Relaxed structures from a DFT study of interstitial H near the interface of amorphous HfO2 on amorphous InGa3Zn2O8

They can include metastable forms and reference structures, such as a clean host or a free molecule. Learned potentials proposed many of the starting structures, and made any amorphous part.

A periodic cell (Ga30HHf40In10O160Zn20, charge -1), relaxed in HSE06:
261
Lattice="11 0 0 0 11 0 0 0 25.96" pbc="T T T"
O 6.206 8.406 0.054
H 1.748 1.511 0.562
Ga 1.8 9.391 0.561
O 4.422 0.004 0.67
Ga 0.912 4.411 0.707
In 9.377 2.321 0.802
O 4.505 5.727 0.762
O 10.485 5.764 0.928
O 0.418 8.186 0.885
O 3.426 8.466 0.901
Zn 4.829 1.912 1.01
O 7.74 9.823 1.417
O 7.235 5.83 1.681
In 9.839 9.783 1.723
Zn 7.237 0.698 1.837
Zn 7.127 7.895 1.755
O 1.93 5.525 1.865
O 1.057 10.49 1.907
Zn 5.718 4.613 2.078
Ga 4.514 9.768 2.07
Ga 1.617 1.368 2.156
O 6.258 2.673 2.154
O 0.798 3.157 2.302
Ga 0.536 6.808 2.264
O 9.341 0.87 2.377
O 3.371 2.078 2.379
O 9.115 7.647 2.358
O 8.986 3.694 2.46
Ga 8.946 5.581 2.543
In 3.497 6.811 2.472
Zn 2.858 3.861 2.889
O 5.233 8.09 2.879
O 5.821 0.014 3.074
O 1.725 7.915 3.136
O 3.348 10.193 3.44
O 4.367 5.008 3.488
Zn 7.598 2.959 3.562
O 10.65 5.782 3.561
Ga 1.503 9.706 3.687
Zn 4.167 0.965 3.82
Ga 0.304 4.1 3.885
O 10.333 9.659 3.905
O 1.21 0.844 4.048
O 8.224 6.003 4.313
In 10.121 0.821 4.392
In 9.112 7.925 4.457
Ga 6.838 10.592 4.528
O 1.997 4.287 4.67
Ga 5.465 7.871 4.72
O 7.147 8.825 4.718
O 3.473 6.975 4.907
O 8.105 0.913 4.956
O 10.345 2.978 4.984
O 6.693 3.521 5.13
Ga 3.544 5.154 5.24
O 3.732 1.885 5.394
Ga 7.235 5.183 5.569
O 1.634 9.393 5.569
O 5.89 6.414 5.726
O 5.944 0.231 6
In 1.907 1.209 6.039
Ga 2.782 8.125 6.136
Zn 5.102 2.915 6.192
O 4.617 8.724 6.349
O 9.782 7.901 6.42
O 10.822 0.343 6.526
Zn 0.023 9.353 6.666
Ga 7.514 1.143 6.757
Ga 10.49 3.408 6.765
O 4.139 4.549 6.879
Ga 4.785 10.41 7.128
O 1.057 2.614 7.336
O 7.964 5.211 7.291
O 10.573 5.151 7.27
Zn 5.696 7.249 7.422
O 3.056 10.98 7.412
O 9.118 2.349 7.542
O 6.36 2.33 7.589
Ga 9.147 6.637 7.602
O 2.08 7.472 7.705
O 8.341 10.788 7.799
Ga 9.955 0.669 8.183
O 7.444 7.684 8.202
Zn 0.952 5.928 8.252
O 5.806 10.414 8.636
In 7.722 3.623 8.686
O 0.433 9.829 8.657
Ga 4.244 4.684 8.802
O 4.579 6.68 8.901
Ga 7.48 9.438 8.853
Ga 2.229 10.344 8.929
Zn 1.807 2.674 9.029
Zn 5.51 1.552 9.197
O 3.799 2.891 9.17
O 10.225 6.91 9.191
Ga 2.878 7.408 9.449
O 6.042 4.653 9.583
O 2.394 5.487 9.586
O 3.482 9.188 9.623
O 1.981 0.794 9.982
O 9.936 1.013 10.019
Ga 10.748 8.712 10.009
O 7.213 2.074 10.097
O 8.974 9.334 10.124
In 6.34 6.656 10.212
O 8.89 4.174 10.442
O 6.455 8.838 10.479
O 1.355 7.845 10.595
Ga 9.582 5.88 10.661
Ga 4.906 9.907 10.689
O 4.857 0.728 10.786
O 1.141 3.173 10.759
Ga 8.345 0.954 11.013
Zn 0.508 0.47 11.14
In 3.341 2.017 11.218
O 8.177 6.871 11.153
Ga 1.856 4.832 11.402
Zn 7.269 3.489 11.583
O 3.545 4.046 11.688
O 10.995 5.35 11.684
Ga 7.979 8.819 11.677
O 0.11 9.619 11.843
O 5.114 6.689 11.889
In 10.312 3.159 12.045
O 7.724 10.698 12.198
O 4.582 9.411 12.408
O 8.396 2.112 12.499
Ga 4.738 5.074 12.541
Ga 1.149 8.05 12.491
O 0.019 1.305 12.822
O 2.118 6.334 12.816
O 2.836 0.967 12.926
O 6.21 4.094 12.982
Zn 5.722 8.075 13.219
O 1.28 3.732 13.345
O 10.609 7.433 13.405
O 7.629 8.245 13.357
Zn 10.399 10.433 13.464
Zn 3.479 10.236 13.636
O 9.707 4.224 13.792
Hf 0.251 5.542 13.868
O 2.13 8.629 14.042
Hf 7.425 0.799 14.099
Hf 1.597 1.96 14.119
O 4.289 5.254 14.375
Zn 8.932 7.486 14.556
O 5.745 2.013 14.727
Hf 3.177 6.937 14.721
O 8.937 10.689 14.729
O 4.915 7.946 14.977
Hf 5.701 4.002 15.065
O 0.526 10.784 15.06
O 8.493 2.137 15.327
O 6.14 10.61 15.282
O 1.646 5.698 15.364
O 3.063 2.477 15.497
O 3.294 10.6 15.524
O 7.291 5.051 15.574
O 10.056 5.968 15.597
O 0.442 2.173 15.773
Hf 9.106 4.111 15.793
Hf 9.951 0.853 16.117
Hf 4.616 0.979 16.138
O 7.94 7.909 16.165
Hf 1.565 9.455 16.154
Hf 6.141 8.855 16.469
O 2.684 7.679 16.608
O 10.977 8.117 16.718
O 5.392 3.926 17.042
O 10.938 4.125 17.03
Hf 0.657 6.209 17.086
Hf 1.83 3.006 17.163
O 10.058 10.385 17.507
O 5.943 1.186 17.637
O 5.457 7.174 17.563
O 8.425 4.276 17.688
Hf 6.815 5.608 17.825
Hf 9.105 8.488 17.768
O 9.505 1.833 17.883
O 3.487 1.866 17.882
O 4.903 9.707 17.919
O 2.128 10.107 17.873
O 2.139 4.855 18.023
O 7.452 9.669 17.952
Hf 3.631 8.091 18.471
O 1.033 1.817 18.551
O 8.201 6.833 18.688
Hf 5.263 2.819 18.831
Hf 10.05 3.641 18.891
O 10.715 5.774 18.899
O 1.609 7.548 19.03
Hf 10.006 0.413 19.268
Hf 2.659 0.491 19.311
Hf 6.378 10.922 19.276
O 6.054 4.749 19.429
O 10.065 8.434 19.579
O 3.795 6.464 19.697
O 6.9 2.084 19.818
Hf 1.722 5.653 19.944
O 4.612 0.927 19.978
O 3.256 9.445 20.08
O 0.726 10.791 20.146
O 8.804 4.499 20.209
O 8.327 10.792 20.167
O 0.679 3.924 20.335
O 4.172 3.444 20.445
O 9.843 2.078 20.455
Hf 9.408 6.464 20.457
Hf 0.854 8.795 20.594
O 2.356 1.637 21.042
O 6.114 9.723 20.97
Hf 4.668 5.322 21.215
Hf 7.563 3.29 21.294
O 0.338 6.788 21.298
O 8.032 7.643 21.355
Hf 0.546 2.248 21.509
O 2.6 5.595 21.761
Hf 4.323 9.032 21.869
Hf 8.118 9.599 21.87
Hf 4.133 2.008 22.017
O 6.549 4.885 21.998
O 10.214 9.454 22.012
O 5.254 7.161 22.065
O 2.247 8.423 22.111
O 9.03 5.571 22.436
O 6.141 2.141 22.467
O 4.127 10.943 22.488
O 4.154 3.973 22.918
O 0.587 0.78 23.006
O 8.568 2.819 22.972
Hf 7.221 6.621 22.967
Hf 1.587 6.773 23.106
O 0.363 3.31 23.18
O 7.234 8.629 23.548
O 8.579 10.786 23.528
Hf 9.672 4.348 23.921
Hf 10.599 10.258 23.915
O 3.13 1.713 23.98
O 4.218 8.91 24.023
O 0.441 8.296 24.112
Hf 7.007 2.095 24.335
O 0.177 5.784 24.259
O 3.076 6.315 24.426
O 6 0.24 24.501
O 5.81 5.921 24.511
Hf 3.926 10.887 24.531
Hf 1.113 1.942 24.671
O 8.533 6.352 24.742
Hf 4.013 4.42 24.812
O 1.958 10.43 25.044
Hf 7.436 9.916 25.191
O 8.154 3.674 25.272
Hf 4.617 7.416 25.329
O 10.621 0.773 25.415
O 5.407 2.985 25.363
Hf 10.248 7.246 25.365
O 9.42 9.197 25.473
O 10.752 3.36 25.632
O 2.288 3.733 25.566
Zn 7.211 5.301 25.793
O 7.84 1.07 25.945

A periodic cell (Ga30HHf40In10O160Zn20, net moment 1 μB), relaxed in HSE06:
261
Lattice="11 0 0 0 11 0 0 0 25.96" pbc="T T T"
O 6.224 8.397 0.041
H 1.715 1.534 0.572
Ga 1.792 9.382 0.572
O 4.372 0.015 0.674
Ga 0.912 4.371 0.692
O 4.516 5.74 0.766
O 10.527 5.725 0.889
O 0.379 8.204 0.893
O 3.419 8.476 0.884
Zn 4.832 1.911 1.042
In 9.229 2.564 0.957
O 7.794 9.838 1.352
O 7.219 5.847 1.718
In 9.868 9.821 1.704
Zn 7.278 0.691 1.776
Zn 7.123 7.925 1.761
O 1.943 5.51 1.852
O 1.065 10.502 1.907
O 6.345 2.658 2.114
Zn 5.734 4.605 2.106
Ga 4.504 9.78 2.072
Ga 1.599 1.393 2.174
Ga 0.546 6.79 2.249
O 0.759 3.169 2.304
O 9.33 0.94 2.373
O 3.363 2.102 2.381
O 9.081 7.65 2.383
In 3.503 6.812 2.476
O 8.935 3.778 2.623
Ga 8.883 5.655 2.669
Zn 2.855 3.882 2.901
O 5.234 8.113 2.869
O 5.822 0.037 3.025
O 1.726 7.93 3.097
O 4.376 5.015 3.49
O 3.35 10.2 3.451
O 10.646 5.81 3.558
Zn 7.559 2.879 3.668
Ga 1.504 9.715 3.685
Zn 4.14 0.971 3.833
Ga 0.294 4.127 3.896
O 10.308 9.706 3.877
O 1.204 0.861 4.042
In 10.111 0.854 4.396
O 8.22 6.078 4.407
In 9.098 8.007 4.484
Ga 6.812 10.649 4.508
O 1.993 4.317 4.663
Ga 5.455 7.913 4.72
O 7.13 8.884 4.709
O 8.068 1.003 4.923
O 3.457 6.999 4.886
O 10.357 2.994 4.999
O 6.623 3.578 5.152
Ga 3.544 5.183 5.244
O 3.705 1.915 5.39
Ga 7.196 5.22 5.612
O 1.608 9.395 5.553
O 5.853 6.455 5.734
O 5.92 0.281 5.976
In 1.881 1.248 6.046
Ga 2.768 8.141 6.127
Zn 5.057 2.938 6.229
O 4.597 8.761 6.33
O 9.774 7.947 6.435
O 10.806 0.368 6.512
Zn 0.03 9.378 6.697
Ga 7.495 1.18 6.759
Ga 10.472 3.442 6.779
O 4.108 4.58 6.89
Ga 4.766 10.447 7.111
O 7.947 5.239 7.317
O 10.56 5.189 7.259
O 3.033 0.004 7.401
O 1.028 2.633 7.357
Zn 5.67 7.298 7.43
O 9.095 2.378 7.539
O 6.342 2.357 7.596
Ga 9.133 6.67 7.604
O 2.069 7.5 7.699
O 8.335 10.82 7.775
Ga 9.945 0.703 8.178
O 7.431 7.718 8.185
Zn 0.938 5.957 8.252
O 5.803 10.447 8.603
In 7.699 3.649 8.704
O 0.427 9.864 8.659
Ga 4.22 4.709 8.816
Ga 7.468 9.47 8.836
O 4.565 6.711 8.904
Ga 2.225 10.375 8.933
Zn 1.795 2.697 9.042
Zn 5.514 1.552 9.197
O 3.787 2.905 9.162
O 10.215 6.939 9.191
Ga 2.866 7.436 9.445
O 6.017 4.676 9.588
O 2.384 5.508 9.58
O 3.478 9.216 9.614
O 1.98 0.818 9.995
O 9.936 1.04 10.016
Ga 10.735 8.741 10.006
O 7.207 2.092 10.104
O 8.958 9.373 10.109
In 6.331 6.679 10.205
O 8.876 4.197 10.45
O 6.439 8.864 10.463
O 1.348 7.873 10.586
Ga 9.573 5.901 10.661
Ga 4.889 9.916 10.702
O 4.86 0.734 10.784
O 1.127 3.199 10.768
Ga 8.343 0.965 11.004
Zn 0.504 0.494 11.15
O 8.169 6.903 11.138
In 3.358 2.038 11.206
Ga 1.851 4.861 11.402
Zn 7.284 3.499 11.606
O 3.542 4.069 11.672
O 10.985 5.376 11.682
Ga 7.964 8.845 11.661
O 0.097 9.637 11.831
O 5.122 6.698 11.892
In 10.319 3.165 12.043
O 7.707 10.718 12.19
O 4.561 9.413 12.414
O 8.419 2.114 12.497
Ga 4.749 5.078 12.529
Ga 1.147 8.072 12.483
O 2.109 6.357 12.801
O 2.876 1.006 12.933
O 0.057 1.318 12.854
O 6.197 4.077 12.994
Zn 5.719 8.086 13.216
O 1.293 3.777 13.345
O 7.622 8.272 13.343
O 10.605 7.461 13.409
Zn 10.395 10.434 13.461
Zn 3.468 10.253 13.642
O 9.707 4.231 13.781
Hf 0.237 5.565 13.86
O 2.133 8.64 14.038
Hf 7.432 0.805 14.091
Hf 1.651 2.021 14.107
O 4.272 5.257 14.356
Zn 8.938 7.533 14.534
O 5.765 2.005 14.736
Hf 3.177 6.943 14.701
O 8.917 10.677 14.727
O 4.919 7.946 14.975
Hf 5.649 3.986 15.072
O 0.463 10.68 15.084
O 8.531 2.131 15.317
O 1.642 5.715 15.346
O 6.134 10.605 15.286
O 3.125 2.531 15.499
O 3.264 10.63 15.528
O 7.25 5.034 15.582
O 10.049 5.962 15.597
O 0.534 2.069 15.791
Hf 9.076 4.118 15.769
Hf 9.964 0.821 16.109
Hf 4.632 0.963 16.139
O 7.948 7.902 16.151
Hf 1.569 9.43 16.158
Hf 6.151 8.844 16.454
O 2.708 7.669 16.599
O 10.986 8.088 16.733
O 10.937 4.073 16.991
O 5.387 3.907 17.059
Hf 0.651 6.175 17.067
Hf 1.85 2.963 17.173
O 10.044 10.361 17.52
O 5.96 1.172 17.647
O 5.466 7.162 17.56
O 8.424 4.251 17.679
Hf 6.812 5.585 17.817
Hf 9.112 8.462 17.76
O 3.492 1.822 17.886
O 9.523 1.805 17.884
O 4.906 9.698 17.911
O 2.124 10.07 17.896
O 2.141 4.815 18.009
O 7.451 9.639 17.954
Hf 3.654 8.065 18.451
O 1.041 1.79 18.593
O 8.21 6.803 18.677
Hf 5.277 2.797 18.834
Hf 10.048 3.612 18.865
O 10.725 5.725 18.884
O 1.629 7.498 19.006
Hf 10.023 0.395 19.268
Hf 2.66 0.458 19.318
Hf 6.387 10.893 19.261
O 6.045 4.735 19.431
O 10.086 8.38 19.564
O 3.809 6.435 19.684
O 6.909 2.066 19.837
Hf 1.742 5.606 19.922
O 4.62 0.902 19.992
O 3.266 9.408 20.085
O 8.806 4.47 20.193
O 0.729 10.75 20.164
O 8.34 10.757 20.159
O 0.682 3.893 20.337
O 4.165 3.411 20.438
Hf 9.427 6.425 20.434
O 9.827 2.058 20.474
Hf 0.893 8.739 20.54
O 6.121 9.684 20.959
O 2.36 1.581 21.084
Hf 4.694 5.291 21.184
Hf 7.612 3.245 21.308
O 0.364 6.74 21.275
O 8.042 7.592 21.348
Hf 0.552 2.232 21.5
O 2.627 5.539 21.739
Hf 8.102 9.548 21.832
Hf 4.329 9.001 21.871
Hf 4.169 1.977 21.992
O 6.568 4.843 21.992
O 10.236 9.351 21.977
O 5.256 7.129 22.063
O 2.259 8.38 22.101
O 9.045 5.512 22.432
O 6.172 2.107 22.49
O 4.173 10.919 22.509
O 4.181 3.931 22.918
O 0.521 0.772 23.043
O 8.584 2.788 23.027
Hf 7.224 6.578 22.953
Hf 1.614 6.709 23.073
O 0.403 3.286 23.189
O 7.194 8.606 23.514
O 8.63 10.712 23.484
Hf 10.64 10.105 23.803
Hf 9.687 4.324 23.926
O 3.136 1.685 23.99
O 4.184 8.903 24.042
O 0.508 8.226 24.109
O 0.2 5.731 24.246
Hf 7.011 2.114 24.37
O 3.102 6.289 24.41
O 5.817 5.902 24.51
Hf 3.956 10.866 24.544
O 6.025 0.244 24.566
Hf 1.185 1.926 24.645
O 8.551 6.348 24.721
Hf 4.028 4.41 24.795
Hf 7.484 9.878 25.138
O 1.881 10.468 25.052
O 8.146 3.726 25.321
Hf 4.625 7.399 25.338
O 5.404 2.976 25.39
Hf 10.277 7.199 25.355
O 9.439 9.129 25.381
O 10.763 0.525 25.54
O 2.273 3.718 25.526
O 10.733 3.21 25.649
Zn 7.215 5.373 25.819
O 8.009 1.093 25.879

A periodic cell (Ga30Hf40In10O160Zn20), relaxed in r2SCAN:
260
Lattice="11 0 0 0 11 0 0 0 25.96" pbc="T T T"
O 7.882 1.065 0.021
O 6.188 8.401 0.071
Ga 1.811 9.438 0.538
Ga 0.95 4.436 0.643
O 4.467 10.981 0.656
In 9.471 2.308 0.817
O 4.503 5.719 0.777
O 10.559 5.802 0.873
O 0.392 8.28 0.912
O 3.404 8.46 0.896
Zn 4.897 1.87 0.955
O 7.746 9.788 1.448
O 7.233 5.83 1.685
In 9.851 9.783 1.728
Zn 7.127 7.877 1.762
Zn 7.274 0.687 1.863
O 1.926 5.456 1.889
O 1.1 10.599 1.877
Zn 5.721 4.598 2.057
Ga 4.513 9.744 2.058
O 3.296 2.021 2.246
O 6.202 2.66 2.189
O 0.714 3.005 2.207
Ga 0.504 6.803 2.259
O 9.347 0.85 2.415
Ga 1.583 1.327 2.393
O 8.973 3.683 2.45
O 9.152 7.603 2.373
In 3.491 6.784 2.487
Ga 8.913 5.565 2.591
Zn 2.913 3.829 2.811
O 5.226 8.072 2.886
O 5.821 0 3.059
O 1.709 7.896 3.123
O 3.334 10.199 3.425
O 4.381 4.959 3.484
O 10.651 5.71 3.532
Zn 7.596 2.929 3.559
Ga 1.506 9.666 3.728
Zn 4.204 0.969 3.775
Ga 0.292 4.02 3.827
O 10.388 9.637 3.895
O 1.204 0.793 4.155
O 8.222 5.993 4.34
In 10.096 0.778 4.466
In 9.128 7.918 4.477
Ga 6.814 10.567 4.533
O 1.997 4.167 4.582
Ga 5.474 7.843 4.726
O 7.153 8.802 4.722
O 3.425 6.9 4.897
O 8.074 0.894 4.963
O 10.322 2.944 4.967
O 6.705 3.483 5.132
Ga 3.516 5.073 5.223
O 3.735 1.92 5.311
Ga 7.225 5.151 5.581
O 1.646 9.341 5.594
O 5.869 6.375 5.724
O 5.908 0.207 5.997
In 1.947 1.236 6.093
Zn 5.105 2.89 6.181
Ga 2.772 8.046 6.154
O 4.606 8.674 6.344
O 9.786 7.902 6.439
O 10.838 0.327 6.555
Zn 0.051 9.325 6.714
Ga 7.491 1.116 6.771
Ga 10.469 3.404 6.751
O 4.109 4.501 6.875
Ga 4.777 10.358 7.139
O 10.558 5.153 7.249
O 1.068 2.666 7.326
O 7.945 5.196 7.301
Zn 5.693 7.205 7.427
O 3.064 10.98 7.427
O 9.112 2.325 7.533
O 6.335 2.311 7.588
Ga 9.138 6.624 7.611
O 2.049 7.442 7.728
O 8.338 10.761 7.797
Ga 9.951 0.641 8.206
O 7.438 7.66 8.205
Zn 0.934 5.88 8.28
O 5.804 10.395 8.641
In 7.718 3.597 8.686
O 0.419 9.82 8.671
Ga 4.222 4.652 8.811
O 4.566 6.644 8.892
Ga 7.474 9.418 8.866
Ga 2.224 10.324 8.941
Zn 1.77 2.674 9.041
Zn 5.482 1.528 9.19
O 3.777 2.855 9.159
O 10.223 6.896 9.197
Ga 2.868 7.38 9.466
O 6.028 4.611 9.607
O 2.378 5.46 9.599
O 3.49 9.163 9.604
O 1.961 0.783 9.977
O 9.929 1.014 10.036
Ga 10.738 8.698 10.027
O 7.199 2.038 10.083
O 8.965 9.324 10.135
In 6.334 6.632 10.213
O 8.882 4.157 10.443
O 6.449 8.817 10.489
O 1.352 7.84 10.607
Ga 9.573 5.869 10.67
Ga 4.899 9.886 10.695
O 4.853 0.71 10.794
O 1.136 3.149 10.773
Ga 8.328 0.926 11.018
Zn 0.507 0.466 11.16
In 3.326 2.002 11.222
O 8.168 6.855 11.18
Ga 1.849 4.811 11.431
Zn 7.215 3.466 11.549
O 3.552 4.039 11.68
O 10.989 5.34 11.687
Ga 7.973 8.796 11.699
O 5.077 6.704 11.876
O 0.1 9.62 11.855
In 10.271 3.152 12.03
O 7.714 10.671 12.211
O 4.558 9.396 12.415
O 8.344 2.104 12.5
Ga 4.729 5.082 12.536
Ga 1.146 8.055 12.502
O 10.973 1.302 12.828
O 2.116 6.334 12.827
O 2.801 0.942 12.928
O 6.228 4.13 12.969
Zn 5.704 8.064 13.222
O 1.282 3.732 13.338
O 10.594 7.43 13.403
O 7.609 8.229 13.388
Zn 10.361 10.417 13.466
Zn 3.473 10.234 13.648
O 9.699 4.219 13.798
Hf 0.243 5.54 13.872
Hf 7.405 0.812 14.09
Hf 1.564 1.95 14.119
O 2.115 8.635 14.058
O 4.288 5.257 14.376
Zn 8.918 7.457 14.567
O 5.72 2.029 14.704
Hf 3.17 6.938 14.726
O 8.915 10.688 14.737
Hf 5.723 4.022 15.046
O 4.906 7.958 14.985
O 0.523 10.817 15.044
O 8.457 2.152 15.326
O 6.118 10.622 15.272
O 1.645 5.685 15.371
O 3.032 2.469 15.497
O 3.289 10.597 15.533
O 7.309 5.082 15.565
O 10.051 5.982 15.601
O 0.399 2.212 15.77
Hf 9.109 4.111 15.796
Hf 9.93 0.871 16.107
Hf 4.599 1 16.126
Hf 1.546 9.48 16.148
O 7.924 7.896 16.18
Hf 6.142 8.882 16.452
O 2.664 7.687 16.615
O 10.964 8.137 16.709
O 5.392 3.957 17.024
O 10.941 4.156 17.043
Hf 0.664 6.239 17.084
Hf 1.82 3.033 17.158
O 10.083 10.406 17.5
O 5.944 1.219 17.619
O 5.443 7.21 17.564
O 8.418 4.302 17.695
Hf 6.823 5.659 17.802
Hf 9.108 8.513 17.762
O 3.483 1.894 17.885
O 9.489 1.857 17.874
O 4.906 9.746 17.92
O 7.468 9.716 17.93
O 2.108 10.132 17.878
O 2.155 4.875 18.035
Hf 3.639 8.123 18.453
O 1.022 1.855 18.57
O 8.203 6.871 18.7
Hf 5.269 2.861 18.804
Hf 10.037 3.674 18.883
O 10.719 5.813 18.902
O 1.611 7.578 19.027
Hf 9.995 0.433 19.257
Hf 2.667 0.517 19.302
Hf 6.383 10.954 19.256
O 6.043 4.806 19.409
O 10.072 8.489 19.583
O 3.808 6.521 19.708
O 6.91 2.126 19.793
Hf 1.734 5.679 19.942
O 4.625 0.952 19.978
O 3.241 9.48 20.077
O 8.807 4.547 20.212
O 0.711 10.84 20.176
O 8.322 10.825 20.178
O 0.68 3.958 20.34
O 9.813 2.115 20.442
O 4.176 3.471 20.429
Hf 9.417 6.508 20.46
Hf 0.884 8.827 20.568
O 2.375 1.649 21.046
O 6.11 9.733 20.951
Hf 4.702 5.346 21.188
Hf 7.604 3.293 21.278
O 0.351 6.831 21.303
Hf 0.554 2.26 21.45
O 8.03 7.682 21.363
O 2.621 5.616 21.759
Hf 4.327 9.042 21.852
Hf 8.097 9.639 21.88
Hf 4.173 2.025 21.985
O 6.581 4.898 21.983
O 5.266 7.175 22.088
O 2.256 8.461 22.11
O 10.19 9.475 22.058
O 9.048 5.614 22.441
O 6.186 2.142 22.463
O 4.16 10.951 22.471
O 4.195 3.991 22.903
O 0.565 0.806 22.994
O 8.636 2.822 22.951
Hf 7.23 6.638 22.97
O 0.417 3.333 23.14
Hf 1.62 6.8 23.094
O 7.231 8.659 23.563
O 8.563 10.87 23.551
O 3.172 1.744 23.944
Hf 9.694 4.372 23.901
Hf 10.581 10.286 23.909
O 4.194 8.914 24.03
O 0.192 5.827 24.223
O 0.508 8.365 24.154
Hf 7.104 2.064 24.308
O 3.072 6.271 24.444
O 6.028 0.247 24.503
O 5.818 5.906 24.524
Hf 3.971 10.904 24.507
Hf 1.149 1.991 24.576
Hf 4.065 4.381 24.799
O 8.542 6.394 24.757
O 2.006 10.582 25.102
O 8.189 3.684 25.25
Hf 7.424 9.91 25.219
O 5.47 2.969 25.34
Hf 4.604 7.403 25.325
Hf 10.271 7.28 25.35
O 10.743 0.851 25.506
O 9.42 9.24 25.452
O 10.786 3.409 25.574
O 2.344 3.607 25.622
Zn 7.235 5.293 25.792
